Relaxed crystal structures

ZnGeO3 (R-3), relaxed in HSE06:
{"group": "R-3", "cell": {"a": 4.962, "c": 13.903}, "sites": [["Zn", "6c", 0, 0, 0.1322], ["Ge", "6c", 0, 0, 0.3433], ["O", "18f", 0.0147, 0.377, 0.9243]]}

ZnWO4 (P2/c), relaxed in HSE06:
{"group": "P2/c", "cell": {"a": 4.697, "b": 5.751, "c": 4.909, "beta": 90.83}, "sites": [["Zn", "2e", 0, 0.1835, 0.25], ["W", "2f", 0.5, 0.6818, 0.25], ["O", "4g", 0.2456, 0.1272, 0.598], ["O", "4g", 0.2859, 0.3947, 0.0622]]}

ZnWO4 (P2/c), relaxed in HSEsol:
{"group": "P2/c", "cell": {"a": 4.649, "b": 5.675, "c": 4.877, "beta": 90.59}, "sites": [["Zn", "2e", 0, 0.1798, 0.25], ["W", "2f", 0.5, 0.6823, 0.25], ["O", "4g", 0.244, 0.1245, 0.598], ["O", "4g", 0.2845, 0.3945, 0.0641]]}

Ba2Zn3As2O2 (I4/mmm), relaxed in HSE06:
{"group": "I4/mmm", "cell": {"a": 4.179, "c": 19.892}, "sites": [["Ba", "4e", 0, 0, 0.4119], ["Zn", "2a", 0, 0, 0], ["Zn", "4d", 0, 0.5, 0.25], ["As", "4e", 0, 0, 0.1745], ["O", "4c", 0, 0.5, 0]]}

ZnIn2Se4 (I-4), relaxed in HSE06:
{"group": "I-4", "cell": {"a": 5.772, "c": 11.66}, "sites": [["Zn", "2a", 0, 0, 0], ["In", "2b", 0, 0, 0.5], ["In", "2c", 0, 0.5, 0.25], ["Se", "8g", 0.2227, 0.2596, 0.8702]]}

Ba2ZnN2 (I4/mmm), relaxed in HSE06:
{"group": "I4/mmm", "cell": {"a": 4.163, "c": 12.978}, "sites": [["Ba", "4e", 0, 0, 0.3425], ["Zn", "2a", 0, 0, 0], ["N", "4e", 0, 0, 0.1408]]}

Sr2ZnN2 (I4/mmm), relaxed in HSE06:
{"group": "I4/mmm", "cell": {"a": 3.846, "c": 12.851}, "sites": [["Sr", "4e", 0, 0, 0.3398], ["Zn", "2a", 0, 0, 0], ["N", "4e", 0, 0, 0.1422]]}

YZnAsO (P4/nmm), relaxed in HSE06:
{"group": "P4/nmm", "origin": 2, "cell": {"a": 3.947, "c": 8.876}, "sites": [["Y", "2c", 0.25, 0.25, 0.38], ["Zn", "2a", 0.75, 0.25, 0], ["As", "2c", 0.25, 0.25, 0.8184], ["O", "2b", 0.75, 0.25, 0.5]]}

Cu2ZnGeS4 (I-42m), relaxed in HSE06:
{"group": "I-42m", "cell": {"a": 5.306, "c": 10.738}, "sites": [["Cu", "4d", 0, 0.5, 0.25], ["Zn", "2a", 0, 0, 0], ["Ge", "2b", 0, 0, 0.5], ["S", "8i", 0.2398, 0.2398, 0.3754]]}

ZnGa2S4 (P-42m), relaxed in HSE06:
{"group": "P-42m", "cell": {"a": 5.202, "c": 5.432}, "sites": [["Zn", "1a", 0, 0, 0], ["Ga", "2f", 0.5, 0, 0.5], ["S", "4n", 0.2618, 0.2618, 0.2477]]}

ZnS (F-43m), relaxed in HSE06:
{"group": "F-43m", "cell": {"a": 5.425}, "sites": [["Zn", "4a", 0, 0, 0], ["S", "4c", 0.25, 0.25, 0.25]]}

ZnSO4 (F-43m), relaxed in HSE06:
{"group": "F-43m", "cell": {"a": 7.803}, "sites": [["Zn", "4a", 0, 0, 0], ["S", "4c", 0.25, 0.25, 0.25], ["O", "16e", 0.142, 0.142, 0.142]]}

ZnSO4 (I-4), relaxed in HSE06:
{"group": "I-4", "cell": {"a": 5.026, "c": 7.533}, "sites": [["Zn", "2a", 0, 0, 0], ["S", "2c", 0, 0.5, 0.25], ["O", "8g", 0.1321, 0.2978, 0.1397]]}

CaZnF4 (I41/a), relaxed in HSE06:
{"group": "I4_1/a", "origin": 2, "cell": {"a": 5.296, "c": 11.113}, "sites": [["Ca", "4a", 0, 0.25, 0.125], ["Zn", "4b", 0, 0.25, 0.625], ["F", "16f", 0.1755, 0.0125, 0.2879]]}
